Relaxed point defects in CdAlSbSe (Pmn21)

Each is one defect in a periodic cell, named by the atoms that it adds and removes. Nearby atoms may have rearranged, and its site needn't be the most stable one. Unless it was free, the lattice is the bulk crystal's, which may come from another functional.

One Se vacancy (Al12Cd12Sb12Se11, charge +2), relaxed in r2SCAN:
47
Lattice="0 8.6185 -6.1774 0 8.6185 6.1774 13.0426 0 0" pbc="T T T"
Se 2.198 9.689 -4.461
Se 6.521 9.687 -4.457
Se 10.845 9.688 -4.461
Al 6.522 11.804 -3.286
Al 2.239 11.774 -3.209
Al 10.804 11.773 -3.209
Cd 6.522 7.42 -2.96
Cd 2.171 7.429 -2.946
Cd 10.872 7.428 -2.946
Sb -0.001 3.312 -1.777
Sb 0 11.837 -1.772
Sb 4.399 3.279 -1.717
Sb 8.642 3.278 -1.716
Sb 4.394 11.905 -1.716
Sb 8.649 11.904 -1.716
Se 0 7.549 -1.387
Se 4.34 7.541 -1.383
Se 8.703 7.54 -1.383
Al 4.37 5.439 -0.181
Al 8.673 5.439 -0.18
Al 0 5.465 -0.188
Al 4.388 14.051 -0.182
Al 8.654 14.05 -0.182
Cd 4.378 1.249 0.128
Cd 8.665 1.247 0.128
Cd -0.001 9.778 0.111
Cd 4.382 9.821 0.079
Cd 8.661 9.82 0.08
Al 0 13.551 0.166
Cd 0 1.637 0.364
Sb 2.169 5.257 1.326
Sb 10.873 5.257 1.327
Sb 6.521 5.36 1.37
Sb 2.252 13.979 1.4
Sb 6.521 13.976 1.385
Sb 10.789 13.979 1.4
Se 2.188 9.742 1.674
Se 6.521 9.676 1.697
Se 10.854 9.741 1.675
Cd 2.682 7.428 2.864
Cd 10.358 7.426 2.865
Al 6.521 11.784 2.885
Al 2.236 11.798 2.966
Al 10.805 11.797 2.966
Cd 6.518 7.422 3.208
Se 4.373 7.568 4.845
Se 8.665 7.566 4.845

One Se vacancy (Al12Cd12Sb12Se11, charge -3, atomic moments summing to 0.4 μB), relaxed in r2SCAN:
47
Lattice="0 8.6185 -6.1774 0 8.6185 6.1774 13.0426 0 0" pbc="T T T"
Se 2.112 9.743 -4.57
Se 10.986 9.697 -4.627
Se 6.508 9.732 -4.493
Al 2.11 11.805 -3.295
Al 10.908 11.75 -3.349
Al 6.52 11.812 -3.222
Cd 2.124 7.457 -3.09
Cd 10.881 7.461 -3.098
Cd 6.507 7.438 -2.984
Sb 8.72 3.309 -1.706
Sb 13.038 3.285 -1.674
Sb 4.263 3.362 -1.735
Sb 13.012 11.783 -1.71
Sb 4.307 11.928 -1.734
Sb 8.737 11.887 -1.733
Se 8.715 7.546 -1.393
Se 13.026 7.527 -1.398
Se 4.296 7.551 -1.392
Al 12.927 14.238 -0.596
Al 4.314 14.115 -0.16
Al 13.019 5.441 -0.114
Al 4.253 5.482 -0.076
Al 8.762 5.46 -0.104
Al 8.72 14.072 -0.148
Cd 4.301 1.202 0.049
Cd 8.746 1.166 0.093
Cd 4.256 9.859 0.125
Cd 8.804 9.835 0.162
Cd 13.016 9.771 0.187
Sb 2.011 14.026 1.201
Sb 10.947 13.924 1.311
Sb 6.518 5.357 1.362
Sb 6.509 13.959 1.365
Sb 2.099 5.515 1.531
Sb 10.893 5.476 1.501
Se 6.517 9.749 1.695
Se 2.16 9.69 1.778
Se 10.89 9.59 1.855
Al 2.079 11.877 2.843
Al 10.907 11.781 2.915
Al 6.504 11.831 2.979
Cd 6.571 7.439 3.208
Cd 1.712 7.368 3.85
Cd 11.42 7.176 3.94
Se 4.397 7.549 4.747
Se 8.736 7.519 4.769
Cd 0.331 9.224 5.451

One Sb vacancy (Al12Cd12Sb11Se12, charge +3), relaxed in r2SCAN:
47
Lattice="0 8.6185 -6.1774 0 8.6185 6.1774 13.0426 0 0" pbc="T T T"
Se 2.151 9.676 -4.482
Se 6.521 9.689 -4.456
Se 10.89 9.676 -4.479
Al 2.652 11.797 -3.597
Al 10.388 11.797 -3.595
Al 6.517 11.781 -3.25
Cd 2.269 7.395 -2.96
Cd 6.518 7.399 -3.021
Cd 10.771 7.394 -2.958
Sb 13.041 3.3 -1.773
Sb 4.349 3.292 -1.716
Sb 8.691 3.292 -1.716
Sb 4.369 11.894 -1.66
Sb 8.666 11.894 -1.664
Se -0.001 7.537 -1.459
Se 4.387 7.527 -1.384
Se 8.651 7.529 -1.387
Al 4.371 5.44 -0.159
Al 8.668 5.443 -0.161
Al 13.04 5.423 -0.227
Al 4.399 14.113 -0.193
Al 8.643 14.113 -0.194
Cd 4.392 1.205 0.087
Cd 8.65 1.204 0.089
Cd 13.041 1.292 0.075
Cd 4.403 9.754 0.086
Cd 8.638 9.755 0.084
Al 13.04 14.542 0.249
Cd -0.001 9.187 0.562
Sb 10.9 5.415 1.35
Sb 6.521 5.316 1.381
Sb 2.137 5.418 1.351
Sb 2.254 13.936 1.359
Sb 6.522 13.934 1.366
Sb 10.786 13.937 1.361
Se 2.25 9.697 1.724
Se 6.521 9.708 1.703
Se 10.791 9.697 1.724
Al 6.52 11.794 2.936
Al 2.187 11.8 2.952
Al 10.853 11.8 2.951
Cd 6.519 7.425 3.137
Cd 2.258 7.426 3.261
Cd 10.781 7.425 3.259
Se 4.398 7.571 4.79
Se 8.642 7.571 4.788
Se 13.041 7.596 4.767

One Sb vacancy (Al12Cd12Sb11Se12, charge -3), relaxed in r2SCAN:
47
Lattice="0 8.6185 -6.1774 0 8.6185 6.1774 13.0426 0 0" pbc="T T T"
Se 6.521 9.702 -4.47
Se 2.11 9.838 -4.27
Se 10.929 9.839 -4.271
Cd 2.045 7.347 -3.15
Cd 10.996 7.349 -3.151
Al 6.518 11.802 -3.23
Cd 6.52 7.438 -2.861
Al 1.808 11.938 -2.574
Al 11.227 11.939 -2.581
Sb -0.001 3.232 -1.685
Sb 4.28 3.255 -1.705
Sb 8.758 3.256 -1.707
Sb 4.372 11.916 -1.684
Sb 8.666 11.918 -1.687
Se -0.001 7.466 -1.377
Se 4.242 7.481 -1.379
Se 8.798 7.483 -1.379
Cd 13.034 10.344 -1.031
Al 0 13.615 -0.987
Al -0.001 5.401 -0.098
Al 4.256 5.404 -0.084
Al 8.785 5.404 -0.085
Al 4.326 14.04 -0.081
Al 8.714 14.041 -0.083
Cd 4.301 9.813 0.125
Cd 8.737 9.814 0.125
Cd -0.001 1.16 0.205
Cd 4.206 1.201 0.202
Cd 8.834 1.202 0.199
Sb 1.975 13.865 1.168
Sb 11.065 13.867 1.167
Sb 6.521 5.347 1.368
Sb 2.117 5.231 1.537
Sb 10.922 5.233 1.536
Se 2.031 9.75 1.548
Se 11.009 9.752 1.544
Sb 6.521 13.993 1.456
Se 6.52 9.692 1.742
Al 2.125 11.781 2.849
Al 10.916 11.784 2.848
Al 6.518 11.792 3.001
Cd 2.105 7.54 3.089
Cd 10.937 7.543 3.089
Cd 6.519 7.405 3.27
Se -0.001 7.53 4.784
Se 4.304 7.534 4.828
Se 8.736 7.534 4.826

One Sb vacancy (Al12Cd12Sb11Se12, charge +1), relaxed in r2SCAN:
47
Lattice="0 8.6185 -6.1774 0 8.6185 6.1774 13.0426 0 0" pbc="T T T"
Se 2.137 9.641 -4.453
Se 10.899 9.64 -4.454
Se 6.52 9.668 -4.424
Al 2.595 11.769 -3.545
Al 10.447 11.769 -3.544
Al 6.521 11.77 -3.208
Cd 6.518 7.367 -2.963
Cd 2.088 7.362 -2.845
Cd 10.952 7.363 -2.842
Sb -0.001 3.239 -1.745
Sb 4.351 3.243 -1.692
Sb 8.688 3.244 -1.692
Sb 4.359 11.862 -1.632
Sb 8.682 11.863 -1.633
Se 4.35 7.505 -1.361
Se 8.688 7.506 -1.362
Se -0.001 7.645 -1.241
Al 13.041 5.443 -0.257
Al 4.356 5.411 -0.138
Al 8.684 5.413 -0.138
Cd 13.04 11.067 -0.1
Al 4.326 14.09 -0.145
Al 8.714 14.091 -0.144
Cd 13.039 1.106 0.013
Al 13.041 13.824 -0.019
Cd 4.378 1.137 0.104
Cd 8.66 1.137 0.102
Cd 4.28 9.731 0.174
Cd 8.759 9.731 0.175
Sb 6.52 5.305 1.409
Sb 2.119 5.379 1.364
Sb 10.92 5.378 1.364
Sb 6.519 13.936 1.357
Sb 2.206 13.96 1.445
Sb 10.834 13.961 1.446
Se 2.013 9.743 1.588
Se 11.026 9.744 1.589
Se 6.52 9.693 1.692
Al 2.203 11.739 2.935
Al 10.837 11.74 2.935
Al 6.519 11.779 2.942
Cd 6.519 7.429 3.186
Cd 2.113 7.507 3.162
Cd 10.928 7.507 3.161
Se 13.041 7.31 4.831
Se 4.316 7.531 4.754
Se 8.724 7.53 4.752

One Sb vacancy (Al12Cd12Sb11Se12, charge +2, atomic moments summing to 0.3 μB), relaxed in r2SCAN:
47
Lattice="0 8.6185 -6.1774 0 8.6185 6.1774 13.0426 0 0" pbc="T T T"
Se 2.141 9.662 -4.493
Se 6.52 9.692 -4.455
Se 10.9 9.661 -4.492
Al 2.767 11.797 -3.704
Al 10.264 11.796 -3.711
Al 6.521 11.789 -3.235
Cd 2.273 7.386 -2.991
Cd 6.519 7.412 -3.013
Cd 10.766 7.386 -2.99
Sb 13.04 3.302 -1.767
Sb 4.354 3.305 -1.704
Sb 8.686 3.304 -1.704
Sb 4.37 11.904 -1.667
Sb 8.67 11.904 -1.666
Se -0.001 7.542 -1.512
Se 4.384 7.541 -1.388
Se 8.654 7.541 -1.389
Al 13.041 5.456 -0.254
Al 4.398 14.108 -0.19
Al 8.643 14.109 -0.191
Al 4.355 5.46 -0.142
Al 8.686 5.46 -0.142
Cd 4.376 1.219 0.106
Cd 8.666 1.22 0.108
Cd 13.041 1.28 0.075
Cd 4.403 9.778 0.088
Cd 8.636 9.778 0.087
Al 13.041 14.6 0.315
Cd 13.04 8.913 0.727
Sb 2.118 5.429 1.348
Sb 10.922 5.429 1.348
Sb 6.521 5.32 1.38
Sb 2.262 13.913 1.355
Sb 6.521 13.947 1.368
Sb 10.777 13.915 1.356
Se 2.269 9.709 1.728
Se 6.52 9.704 1.718
Se 10.769 9.709 1.728
Al 6.52 11.801 2.938
Al 2.194 11.796 2.958
Al 10.845 11.797 2.957
Cd 2.249 7.439 3.25
Cd 6.52 7.416 3.152
Cd 10.791 7.44 3.25
Se -0.001 7.595 4.769
Se 4.391 7.572 4.795
Se 8.649 7.573 4.795

One Sb vacancy (Al12Cd12Sb11Se12, charge -2, atomic moments summing to 0.4 μB), loosely relaxed in r2SCAN:
47
Lattice="0 8.6185 -6.1774 0 8.6185 6.1774 13.0426 0 0" pbc="T T T"
Se 2.239 9.607 -4.5
Se 6.575 9.669 -4.446
Se 10.985 9.918 -4.206
Al 6.608 11.781 -3.229
Cd 2.031 7.241 -3.12
Cd 10.981 7.487 -2.996
Al 2.168 11.566 -2.993
Cd 6.515 7.395 -2.849
Al 11.256 12.068 -2.547
Sb 4.26 3.255 -1.738
Sb 8.72 3.251 -1.672
Sb 13.024 3.274 -1.691
Sb 4.47 11.828 -1.681
Sb 8.72 11.943 -1.644
Se 4.222 7.433 -1.368
Se 8.76 7.494 -1.319
Se 0.055 7.576 -1.323
Cd 0.312 10.609 -1.25
Al 12.697 13.817 -0.618
Al 0.005 5.448 -0.112
Al 4.262 5.361 -0.068
Al 8.776 5.391 -0.057
Al 4.256 14.003 -0.144
Al 8.625 14.087 -0.079
Cd 4.391 1.142 0.075
Cd 8.875 1.212 0.245
Cd 13.001 1.198 0.181
Cd 4.28 9.745 0.15
Cd 8.727 9.831 0.161
Sb 1.91 13.805 1.127
Sb 6.522 5.319 1.381
Sb 6.429 13.98 1.435
Sb 10.852 13.986 1.376
Sb 2.102 5.174 1.547
Sb 10.947 5.285 1.544
Se 1.979 9.711 1.521
Se 11.011 9.813 1.545
Se 6.508 9.688 1.745
Al 2.087 11.734 2.831
Al 10.864 11.782 2.903
Al 6.503 11.792 2.992
Cd 2.053 7.498 3.097
Cd 10.872 7.611 3.063
Cd 6.537 7.398 3.244
Se 4.291 7.479 4.757
Se 8.719 7.566 4.835
Se 12.964 7.557 4.793

One Sb vacancy (Al12Cd12Sb11Se12, charge -4, atomic moments summing to 0.4 μB), relaxed in r2SCAN:
47
Lattice="0 8.6185 -6.1774 0 8.6185 6.1774 13.0426 0 0" pbc="T T T"
Se 6.52 9.734 -4.462
Se 2.093 9.808 -4.326
Se 10.946 9.808 -4.326
Cd 2.066 7.378 -3.123
Cd 10.973 7.378 -3.123
Al 6.52 11.813 -3.129
Cd 6.519 7.435 -2.948
Al 1.504 11.925 -2.661
Al 11.535 11.925 -2.661
Sb 4.206 11.914 -1.785
Sb 8.833 11.914 -1.785
Sb -0.001 3.244 -1.673
Sb 4.305 3.268 -1.686
Sb 8.735 3.268 -1.686
Se 4.283 7.506 -1.396
Se 8.756 7.506 -1.396
Se 13.041 7.534 -1.384
Al 13.041 13.506 -0.837
Cd 13.041 10.42 -0.742
Al 4.267 5.437 -0.087
Al 8.772 5.437 -0.087
Al -0.001 5.461 -0.134
Al 4.299 13.991 -0.122
Al 8.74 13.991 -0.121
Cd 13.041 1.1 0.145
Cd 4.288 9.874 0.089
Cd 8.751 9.874 0.09
Cd 4.211 1.193 0.204
Cd 8.828 1.193 0.204
Sb 2.001 13.883 1.226
Sb 11.039 13.883 1.226
Sb 6.52 5.33 1.383
Sb 6.519 13.955 1.395
Sb 2.116 5.243 1.484
Sb 10.924 5.242 1.484
Se 2.083 9.737 1.622
Se 10.956 9.737 1.622
Se 6.519 9.71 1.715
Al 2.14 11.79 2.885
Al 10.9 11.79 2.885
Al 6.52 11.794 2.989
Cd 2.107 7.488 3.117
Cd 10.933 7.488 3.116
Cd 6.519 7.412 3.241
Se 4.314 7.518 4.829
Se 8.725 7.518 4.829
Se 13.041 7.454 4.8

One Al vacancy (Al11Cd12Sb12Se12, charge -3), loosely relaxed in r2SCAN:
47
Lattice="0 8.6185 -6.1774 0 8.6185 6.1774 13.0426 0 0" pbc="T T T"
Se 2.158 9.664 -4.481
Se 6.521 9.711 -4.469
Se 10.884 9.664 -4.481
Al 2.064 11.748 -3.219
Al 10.978 11.749 -3.221
Al 6.521 11.798 -3.191
Cd 2.17 7.257 -3.06
Cd 10.871 7.259 -3.059
Cd 6.521 7.391 -2.989
Sb 4.325 3.283 -1.713
Sb 8.716 3.284 -1.713
Sb 13.041 3.305 -1.705
Sb 4.306 11.925 -1.718
Sb 8.736 11.925 -1.719
Sb -0.001 12.12 -1.635
Se 0 7.541 -1.383
Se 4.341 7.528 -1.377
Se 8.7 7.528 -1.377
Al 4.326 5.436 -0.132
Al 8.714 5.437 -0.131
Al 0 5.459 -0.147
Cd 0.001 1.12 -0.015
Cd 13.038 9.91 -0.017
Al 4.206 14.041 -0.031
Al 8.835 14.042 -0.031
Cd 4.309 1.175 0.098
Cd 8.733 1.176 0.099
Cd 4.313 9.84 0.104
Cd 8.726 9.841 0.105
Sb 1.849 13.932 1.205
Sb 11.191 13.935 1.206
Sb 6.52 13.948 1.342
Sb 2.169 5.344 1.41
Sb 6.52 5.333 1.387
Sb 10.873 5.345 1.409
Se 2.155 9.738 1.707
Se 6.52 9.708 1.722
Se 10.883 9.738 1.708
Al 2.158 11.909 2.876
Al 10.882 11.91 2.875
Al 6.52 11.824 2.956
Cd 6.518 7.405 3.242
Cd 2.046 7.466 3.232
Cd 10.991 7.465 3.234
Se 4.324 7.503 4.805
Se 8.714 7.503 4.806
Se 13.041 7.482 4.843

One Al vacancy (Al11Cd12Sb12Se12, charge -2, atomic moments summing to 0.5 μB), relaxed in r2SCAN:
47
Lattice="0 8.6185 -6.1774 0 8.6185 6.1774 13.0426 0 0" pbc="T T T"
Se 6.52 9.706 -4.483
Se 2.123 9.747 -4.43
Se 10.918 9.748 -4.429
Al 2.138 11.843 -3.171
Al 6.52 11.8 -3.243
Al 10.903 11.843 -3.171
Cd 2.128 7.283 -3.147
Cd 10.913 7.283 -3.147
Cd 6.521 7.412 -2.972
Sb -0.001 3.319 -1.735
Sb 4.317 3.281 -1.717
Sb 8.725 3.28 -1.716
Sb 4.363 11.917 -1.698
Sb 8.677 11.918 -1.698
Sb -0.001 12.028 -1.549
Se -0.001 7.524 -1.423
Se 4.29 7.508 -1.431
Se 8.751 7.508 -1.431
Al -0.001 5.453 -0.152
Al 4.321 5.439 -0.145
Al 8.72 5.44 -0.145
Al 4.284 14.049 -0.061
Al 8.756 14.049 -0.061
Cd -0.001 1.168 -0.007
Cd 4.288 1.189 0.119
Cd 8.752 1.188 0.119
Cd 4.322 9.797 0.086
Cd 8.718 9.797 0.086
Cd 13.04 9.803 0.072
Sb 1.939 13.867 1.142
Sb 11.101 13.868 1.141
Sb 2.162 5.382 1.414
Sb 6.521 5.358 1.37
Sb 10.878 5.382 1.414
Sb 6.52 13.955 1.386
Se 2.177 9.698 1.713
Se 6.52 9.7 1.709
Se 10.862 9.698 1.714
Al 2.165 11.868 2.862
Al 10.876 11.868 2.862
Al 6.521 11.805 2.96
Cd 6.519 7.418 3.243
Cd 2.04 7.465 3.283
Cd 11 7.464 3.283
Se 4.333 7.518 4.817
Se 8.707 7.518 4.817
Se -0.001 7.496 4.906

One interstitial Se atom (Al12Cd12Sb12Se13, charge -2), relaxed in r2SCAN:
49
Lattice="0 8.6185 -6.1774 0 8.6185 6.1774 13.0426 0 0" pbc="T T T"
Se 2.228 9.789 -4.614
Se 6.547 9.691 -4.523
Se 10.905 9.715 -4.531
Cd 2.483 7.456 -3.283
Al 2.176 11.848 -3.307
Cd 11.455 7.456 -3.249
Cd 6.485 7.429 -3.063
Al 6.51 11.705 -3.149
Al 10.887 11.629 -3.022
Sb 4.342 3.435 -1.682
Sb 8.729 3.457 -1.664
Sb 13.004 3.484 -1.7
Sb 0.091 11.797 -1.656
Sb 4.312 11.802 -1.695
Sb 8.672 11.784 -1.583
Se 0.596 7.654 -1.522
Se 4.267 7.548 -1.377
Se 10.608 7.093 -0.856
Se 7.433 7.597 -0.685
Al 12.647 5.772 -0.26
Al 0.031 14.029 -0.227
Al 4.4 14.006 -0.215
Al 8.723 14.057 -0.175
Al 8.786 5.674 -0.078
Cd 0.013 1.34 0.029
Cd 4.418 1.265 0
Cd 8.71 1.279 0.041
Al 4.292 5.522 -0.015
Cd 0.102 9.707 0.149
Cd 8.773 9.659 0.175
Cd 4.369 9.753 0.194
Sb 1.97 5.383 1.305
Sb 2.22 13.906 1.267
Sb 10.924 13.918 1.294
Sb 6.548 13.951 1.347
Sb 6.518 5.197 1.469
Sb 10.832 5.109 1.652
Se 10.943 9.682 1.786
Se 2.206 9.731 1.853
Se 6.503 9.788 1.873
Al 10.874 11.814 2.943
Al 2.164 11.877 2.991
Al 6.535 11.882 3.033
Cd 10.895 7.345 3.236
Cd 2.189 7.351 3.21
Cd 6.519 7.377 3.154
Se 4.366 7.522 4.804
Se 0.029 7.574 4.839
Se 8.689 7.556 4.814

One interstitial Se atom (Al12Cd12Sb12Se13, charge -1, atomic moments summing to 0.5 μB), loosely relaxed in r2SCAN:
49
Lattice="0 8.6185 -6.1774 0 8.6185 6.1774 13.0426 0 0" pbc="T T T"
Se 2.219 9.776 -4.598
Se 10.887 9.61 -4.494
Se 6.525 9.729 -4.542
Al 2.193 11.826 -3.298
Cd 6.438 7.44 -3.152
Cd 2.469 7.456 -3.249
Al 6.502 11.743 -3.185
Cd 11.459 7.356 -3.136
Al 10.905 11.53 -3.053
Sb 4.333 3.422 -1.699
Sb 8.717 3.428 -1.665
Sb 13.01 3.434 -1.684
Sb 0.084 11.829 -1.68
Sb 4.324 11.822 -1.703
Sb 8.688 11.855 -1.647
Se 0.573 7.655 -1.479
Se 4.303 7.556 -1.381
Se 7.599 7.669 -0.876
Se 10.644 6.908 -0.665
Al 12.815 5.685 -0.198
Al 0.02 14.045 -0.214
Al 4.381 14.016 -0.218
Al 8.72 14.088 -0.176
Al 4.286 5.521 -0.069
Al 8.671 5.63 -0.094
Cd 4.391 1.268 -0.003
Cd -0.001 1.3 0.061
Cd 8.704 1.269 0.059
Cd 0.093 9.753 0.153
Cd 4.379 9.772 0.173
Cd 8.752 9.768 0.177
Sb 2.206 13.918 1.28
Sb 6.539 13.93 1.321
Sb 10.91 13.912 1.31
Sb 2.034 5.385 1.354
Sb 6.472 5.258 1.457
Sb 10.803 5.13 1.691
Se 2.209 9.741 1.82
Se 10.927 9.701 1.767
Se 6.515 9.793 1.833
Al 10.87 11.816 2.959
Al 2.159 11.872 2.981
Al 6.529 11.877 3.02
Cd 2.193 7.401 3.218
Cd 6.514 7.42 3.16
Cd 10.888 7.4 3.25
Se 4.365 7.533 4.804
Se 0.025 7.573 4.831
Se 8.681 7.574 4.808

One interstitial Sb atom (Al12Cd12Sb13Se12, charge +1), loosely relaxed in r2SCAN:
49
Lattice="0 8.6185 -6.1774 0 8.6185 6.1774 13.0426 0 0" pbc="T T T"
Se 10.854 9.814 -4.469
Se 2.206 9.713 -4.432
Se 6.467 9.71 -4.442
Al 6.449 11.847 -3.324
Al 2.215 11.857 -3.321
Al 10.853 11.908 -3.222
Cd 2.182 7.383 -3.054
Cd 6.469 7.377 -3.077
Cd 10.851 7.469 -3.081
Sb 8.658 3.135 -1.863
Sb 13.036 3.228 -1.784
Sb 4.33 11.929 -1.755
Sb 0.05 12.016 -1.816
Sb 8.614 12.016 -1.822
Sb 4.329 3.202 -1.65
Se 0 7.545 -1.51
Se 4.331 7.539 -1.461
Se 8.654 7.485 -1.547
Al 8.642 5.337 -0.388
Al 0.057 5.455 -0.309
Al 4.348 5.461 -0.236
Cd 8.418 9.83 -0.185
Al 4.352 14.047 -0.189
Cd 0.286 9.842 -0.145
Cd 4.298 9.803 0.008
Al 8.598 13.94 -0.002
Al 0.091 13.981 -0.043
Cd 4.332 1.1 0.11
Cd 8.619 1.323 0.207
Cd 0.051 1.36 0.231
Sb 10.851 5.284 1.097
Se 10.929 10.026 1.105
Sb 6.534 5.331 1.252
Sb 2.177 5.361 1.276
Sb 6.419 13.824 1.435
Sb 2.255 13.855 1.42
Sb 10.877 13.944 1.358
Se 6.429 9.635 1.617
Se 2.194 9.644 1.682
Sb 9.832 7.777 2.004
Al 2.222 11.708 2.949
Al 6.408 11.661 2.919
Al 10.875 11.75 2.853
Cd 6.614 7.369 3.14
Cd 2.216 7.371 3.154
Cd 10.982 7.64 4.404
Se 4.392 7.498 4.741
Se 0.364 7.558 5.139
Se 8.379 7.5 5.219

One interstitial Sb atom (Al12Cd12Sb13Se12, charge +3), relaxed in r2SCAN:
49
Lattice="0 8.6185 -6.1774 0 8.6185 6.1774 13.0426 0 0" pbc="T T T"
Se 2.133 9.5 -4.624
Se 6.453 9.669 -4.459
Se 10.853 9.66 -4.457
Al 2.144 11.518 -3.422
Al 10.745 11.803 -3.352
Al 6.562 11.81 -3.349
Cd 2.133 7.446 -2.904
Cd 6.499 7.432 -2.949
Cd 10.809 7.423 -2.944
Sb 8.648 3.208 -1.659
Sb 12.981 3.25 -1.724
Sb 4.318 3.258 -1.728
Sb 4.378 11.794 -1.732
Sb 8.654 11.847 -1.7
Sb 12.927 11.782 -1.733
Sb 2.113 13.744 -1.643
Se 4.306 7.491 -1.385
Se 8.653 7.534 -1.381
Se 13.001 7.483 -1.383
Al 4.373 5.396 -0.16
Al 8.651 5.425 -0.206
Al 12.934 5.389 -0.155
Al 8.648 14.034 -0.211
Cd 12.932 1.147 0.043
Cd 4.377 1.158 0.042
Al 4.487 14.072 0.014
Al 12.8 14.075 0.022
Cd 4.38 9.717 0.124
Cd 12.911 9.707 0.126
Cd 8.647 9.767 0.125
Cd 8.654 1.15 0.165
Sb 2.133 5.234 1.315
Sb 6.517 5.361 1.353
Sb 10.787 5.353 1.35
Sb 2.125 13.931 1.439
Sb 6.609 13.911 1.482
Sb 10.681 13.903 1.488
Se 2.126 9.802 1.565
Se 6.489 9.656 1.719
Se 10.804 9.65 1.721
Cd 2.159 7.627 2.933
Al 6.513 11.719 2.977
Al 10.786 11.711 2.982
Al 2.127 11.751 2.991
Cd 6.528 7.392 3.202
Cd 10.774 7.382 3.198
Se 4.31 7.463 4.771
Se 8.653 7.524 4.823
Se 12.997 7.454 4.767

One interstitial Sb atom (Al12Cd12Sb13Se12, charge -1), loosely relaxed in r2SCAN:
49
Lattice="0 8.6185 -6.1774 0 8.6185 6.1774 13.0426 0 0" pbc="T T T"
Se 2.171 9.671 -4.369
Se 6.479 9.677 -4.375
Se 10.693 9.781 -4.242
Al 6.508 11.839 -3.277
Al 2.139 11.758 -3.164
Al 10.788 11.878 -3.1
Cd 2.11 7.367 -2.955
Cd 10.86 7.39 -2.965
Cd 6.486 7.372 -2.922
Sb 4.366 11.98 -1.756
Sb 4.364 3.159 -1.697
Sb 13.026 3.219 -1.663
Sb 8.593 12.003 -1.661
Sb 8.636 3.212 -1.625
Sb 13.006 11.783 -1.637
Se 4.307 7.471 -1.372
Se 8.673 7.515 -1.369
Se 13.011 7.522 -1.334
Sb 12.238 16.125 -0.701
Al 4.337 5.339 -0.202
Al 13.011 5.408 -0.161
Al 8.682 5.421 -0.147
Cd 4.565 9.851 -0.075
Al 4.319 14.007 -0.054
Al 8.642 14.111 -0.066
Cd 8.607 9.85 0.034
Al 0.021 13.812 0.036
Cd 8.651 1.134 0.189
Cd 4.319 1.178 0.202
Cd 13.036 9.721 0.263
Cd 12.936 1.332 0.383
Sb 2.183 5.174 1.303
Sb 6.489 5.345 1.335
Sb 10.839 5.306 1.38
Se 2.425 9.786 1.445
Sb 2.194 13.831 1.516
Sb 10.795 13.836 1.503
Sb 6.49 13.91 1.461
Se 10.692 9.723 1.641
Se 6.524 9.627 1.723
Cd 2.537 7.318 2.932
Al 2.185 11.628 2.984
Al 6.52 11.712 2.957
Al 10.795 11.691 3.043
Cd 10.68 7.402 3.147
Cd 6.348 7.345 3.241
Se 0.344 8.49 3.385
Se 8.447 7.535 4.835
Se 4.274 7.49 4.932

One interstitial Sb atom (Al12Cd12Sb13Se12, charge -3), relaxed in r2SCAN:
49
Lattice="0 8.6185 -6.1774 0 8.6185 6.1774 13.0426 0 0" pbc="T T T"
Se 2.25 9.799 -4.685
Se 6.589 9.69 -4.562
Se 10.925 9.686 -4.601
Cd 2.525 7.399 -3.494
Al 2.148 11.79 -3.279
Cd 11.337 7.433 -3.191
Al 6.548 11.691 -3.171
Cd 6.438 7.412 -3.093
Al 10.901 11.549 -3.023
Sb 4.325 3.44 -1.722
Se 0.707 7.54 -1.713
Sb 4.341 11.742 -1.737
Sb 0.023 3.56 -1.641
Sb 8.692 3.603 -1.587
Sb 0.079 11.646 -1.607
Sb 8.681 11.766 -1.573
Se 4.209 7.522 -1.452
Se 7.338 7.632 -0.712
Sb 10.66 7.57 -0.599
Al 0.02 13.945 -0.272
Al 4.43 13.95 -0.276
Al 12.795 5.845 -0.171
Al 8.744 14.052 -0.195
Al 4.292 5.53 -0.059
Cd 0.011 1.326 -0.041
Cd 4.465 1.295 -0.018
Cd 8.757 1.327 -0.014
Al 8.761 5.782 0.046
Cd 12.881 9.44 0.134
Cd 4.351 9.702 0.175
Cd 8.811 9.679 0.243
Sb 2.243 13.801 1.163
Sb 6.556 13.938 1.31
Sb 10.936 13.923 1.291
Sb 2.02 5.377 1.374
Sb 6.493 5.229 1.491
Sb 10.878 5.038 1.651
Se 2.123 9.697 1.784
Se 6.493 9.806 1.889
Se 10.875 9.825 2.091
Al 2.135 11.832 2.946
Al 6.552 11.911 3.04
Al 10.871 11.964 3.108
Cd 10.893 7.313 3.207
Cd 2.205 7.397 3.226
Cd 6.516 7.406 3.177
Se 0.033 7.517 4.832
Se 4.372 7.516 4.826
Se 8.691 7.561 4.811

One interstitial Sb atom (Al12Cd12Sb13Se12, charge +2, atomic moments summing to 0.5 μB), loosely relaxed in r2SCAN:
49
Lattice="0 8.6185 -6.1774 0 8.6185 6.1774 13.0426 0 0" pbc="T T T"
Se 2.204 9.712 -4.472
Se 10.879 9.763 -4.473
Se 6.49 9.72 -4.446
Al 2.209 11.824 -3.311
Al 6.459 11.841 -3.303
Al 10.885 11.827 -3.203
Cd 10.881 7.426 -3.072
Cd 2.215 7.425 -3.043
Cd 6.483 7.414 -3.032
Sb 8.655 3.174 -1.828
Sb 0.005 3.251 -1.779
Sb 4.335 11.94 -1.751
Sb 0.055 11.981 -1.778
Sb 8.645 12.053 -1.831
Sb 4.346 3.239 -1.693
Se 8.699 7.524 -1.512
Se 0.02 7.563 -1.505
Se 4.345 7.568 -1.435
Al 8.661 5.371 -0.357
Al 0.131 5.48 -0.326
Al 4.367 5.474 -0.249
Al 4.332 14.063 -0.189
Cd 0.204 9.826 -0.071
Cd 8.529 9.923 -0.148
Al 0.102 14.005 -0.07
Cd 4.329 9.836 0.03
Al 8.604 13.982 -0.016
Cd 4.356 1.181 0.112
Cd 0.05 1.317 0.177
Cd 8.657 1.347 0.226
Sb 10.943 5.203 1.114
Sb 2.214 5.338 1.29
Sb 6.539 5.344 1.282
Se 10.918 9.83 1.342
Sb 10.884 13.918 1.339
Sb 2.245 13.906 1.419
Sb 6.424 13.895 1.421
Se 6.496 9.672 1.613
Se 2.205 9.681 1.669
Sb 9.583 7.552 1.865
Al 2.216 11.745 2.932
Al 6.438 11.715 2.896
Al 10.864 11.759 2.898
Cd 2.218 7.4 3.091
Cd 6.413 7.405 3.145
Cd 10.873 7.339 4.33
Se 4.312 7.541 4.779
Se 0.254 7.549 4.984
Se 8.374 7.547 5.128
